Relaxed crystal structures

BaEr2Si3O10 (P21/m), relaxed in r2SCAN:
{"group": "P2_1/m", "cell": {"a": 5.375, "b": 12.154, "c": 6.821, "beta": 106.69}, "sites": [["Ba", "2e", 0.2398, 0.25, 0.4813], ["Er", "4f", 0.1548, 0.6, 0.1822], ["Si", "2e", 0.4196, 0.25, 0.012], ["Si", "4f", 0.3048, 0.5598, 0.7131], ["O", "2e", 0.1241, 0.25, 0.8636], ["O", "2e", 0.6341, 0.25, 0.8882], ["O", "4f", 0.1034, 0.5487, 0.8528], ["O", "4f", 0.1611, 0.6207, 0.5007], ["O", "4f", 0.4382, 0.056, 0.6925], ["O", "4f", 0.4519, 0.1426, 0.1621]]}

Ca2ZrSi3O10 (P-1), relaxed in r2SCAN:
{"group": "P-1", "cell": {"a": 7.024, "b": 5.553, "c": 5.296, "alpha": 105.78, "beta": 102.49, "gamma": 104.94}, "sites": [["Zr", "1h", 0.5, 0.5, 0.5], ["Si", "1g", 0, 0.5, 0.5], ["Ca", "2i", 0.222, 0.1619, 0.8199], ["Si", "2i", 0.7585, 0.1984, 0.8378], ["O", "2i", 0.7764, 0.5621, 0.4297], ["O", "2i", 0.9276, 0.2705, 0.1385], ["O", "2i", 0.6125, 0.8952, 0.7702], ["O", "2i", 0.386, 0.6149, 0.1662], ["O", "2i", 0.1174, 0.7918, 0.3926]]}

Ca2TiSi3O10 (P-1), relaxed in r2SCAN:
{"group": "P-1", "cell": {"a": 6.825, "b": 5.427, "c": 5.285, "alpha": 105.65, "beta": 103.82, "gamma": 104.28}, "sites": [["Ti", "1h", 0.5, 0.5, 0.5], ["Si", "1g", 0, 0.5, 0.5], ["Ca", "2i", 0.2502, 0.1648, 0.8184], ["Si", "2i", 0.7581, 0.1954, 0.8314], ["O", "2i", 0.7613, 0.5553, 0.435], ["O", "2i", 0.9174, 0.2623, 0.144], ["O", "2i", 0.5985, 0.8876, 0.7492], ["O", "2i", 0.3865, 0.6065, 0.1772], ["O", "2i", 0.1039, 0.7882, 0.3827]]}

Sr2ZrSi3O10 (P-1), relaxed in r2SCAN:
{"group": "P-1", "cell": {"a": 7.076, "b": 5.711, "c": 5.394, "alpha": 106.18, "beta": 101.78, "gamma": 105.4}, "sites": [["Zr", "1h", 0.5, 0.5, 0.5], ["Si", "1g", 0, 0.5, 0.5], ["Sr", "2i", 0.2239, 0.158, 0.8224], ["Si", "2i", 0.7538, 0.2026, 0.8302], ["O", "2i", 0.7803, 0.5636, 0.4479], ["O", "2i", 0.916, 0.2771, 0.1297], ["O", "2i", 0.6102, 0.8998, 0.7488], ["O", "2i", 0.3921, 0.6187, 0.1745], ["O", "2i", 0.1164, 0.7774, 0.3898]]}

BaY2Si3O10 (P21/m), relaxed in r2SCAN:
{"group": "P2_1/m", "cell": {"a": 5.416, "b": 12.199, "c": 6.865, "beta": 106.51}, "sites": [["Ba", "2e", 0.2381, 0.25, 0.4827], ["Y", "4f", 0.1579, 0.599, 0.1843], ["Si", "2e", 0.418, 0.25, 0.0122], ["Si", "4f", 0.3045, 0.5614, 0.7134], ["O", "2e", 0.125, 0.25, 0.8658], ["O", "2e", 0.6283, 0.25, 0.8862], ["O", "4f", 0.1038, 0.5503, 0.8517], ["O", "4f", 0.1632, 0.6228, 0.5033], ["O", "4f", 0.4328, 0.0547, 0.6898], ["O", "4f", 0.4523, 0.1427, 0.1617]]}

BaY2Si3O10 (P4/mmm), relaxed in r2SCAN:
{"group": "P4/mmm", "cell": {"a": 3.462, "c": 14.372}, "sites": [["Ba", "1d", 0.5, 0.5, 0.5], ["Y", "2h", 0.5, 0.5, 0.1452], ["Si", "1a", 0, 0, 0], ["Si", "2g", 0, 0, 0.2931], ["O", "2f", 0, 0.5, 0], ["O", "2g", 0, 0, 0.1234], ["O", "4i", 0, 0.5, 0.2598], ["O", "2g", 0, 0, 0.4054]]}

SrY2Si3O10 (P4/mmm), relaxed in r2SCAN:
{"group": "P4/mmm", "cell": {"a": 3.43, "c": 14.327}, "sites": [["Sr", "1d", 0.5, 0.5, 0.5], ["Y", "2h", 0.5, 0.5, 0.1474], ["Si", "1a", 0, 0, 0], ["Si", "2g", 0, 0, 0.298], ["O", "2f", 0, 0.5, 0], ["O", "2g", 0, 0, 0.1247], ["O", "4i", 0, 0.5, 0.2637], ["O", "2g", 0, 0, 0.411]]}

La2MgSi3O10 (P-1), relaxed in r2SCAN:
{"group": "P-1", "cell": {"a": 6.872, "b": 5.581, "c": 5.409, "alpha": 106.18, "beta": 104.5, "gamma": 100.44}, "sites": [["Mg", "1h", 0.5, 0.5, 0.5], ["Si", "1g", 0, 0.5, 0.5], ["La", "2i", 0.2799, 0.1544, 0.8044], ["Si", "2i", 0.7696, 0.2136, 0.8452], ["O", "2i", 0.7669, 0.5546, 0.4251], ["O", "2i", 0.9251, 0.2569, 0.1479], ["O", "2i", 0.6005, 0.9317, 0.7536], ["O", "2i", 0.368, 0.5794, 0.1604], ["O", "2i", 0.0937, 0.7792, 0.3654]]}

La2ZnSi3O10 (P-1), relaxed in r2SCAN:
{"group": "P-1", "cell": {"a": 6.831, "b": 5.646, "c": 5.372, "alpha": 105.96, "beta": 103.65, "gamma": 100.45}, "sites": [["Zn", "1h", 0.5, 0.5, 0.5], ["Si", "1g", 0, 0.5, 0.5], ["La", "2i", 0.2835, 0.1516, 0.8025], ["Si", "2i", 0.7736, 0.2227, 0.8514], ["O", "2i", 0.7643, 0.5551, 0.4244], ["O", "2i", 0.9291, 0.261, 0.1512], ["O", "2i", 0.6027, 0.9477, 0.7624], ["O", "2i", 0.3629, 0.5708, 0.149], ["O", "2i", 0.092, 0.7736, 0.3665]]}

Ac2MgSi3O10 (P-1), relaxed in r2SCAN:
{"group": "P-1", "cell": {"a": 6.897, "b": 5.771, "c": 5.426, "alpha": 106.42, "beta": 103.29, "gamma": 100.25}, "sites": [["Mg", "1h", 0.5, 0.5, 0.5], ["Si", "1g", 0, 0.5, 0.5], ["Ac", "2i", 0.2752, 0.1519, 0.8081], ["Si", "2i", 0.7718, 0.2224, 0.8422], ["O", "2i", 0.7672, 0.548, 0.4279], ["O", "2i", 0.9306, 0.2679, 0.1383], ["O", "2i", 0.611, 0.9458, 0.7513], ["O", "2i", 0.3704, 0.5823, 0.1659], ["O", "2i", 0.0928, 0.7718, 0.3722]]}
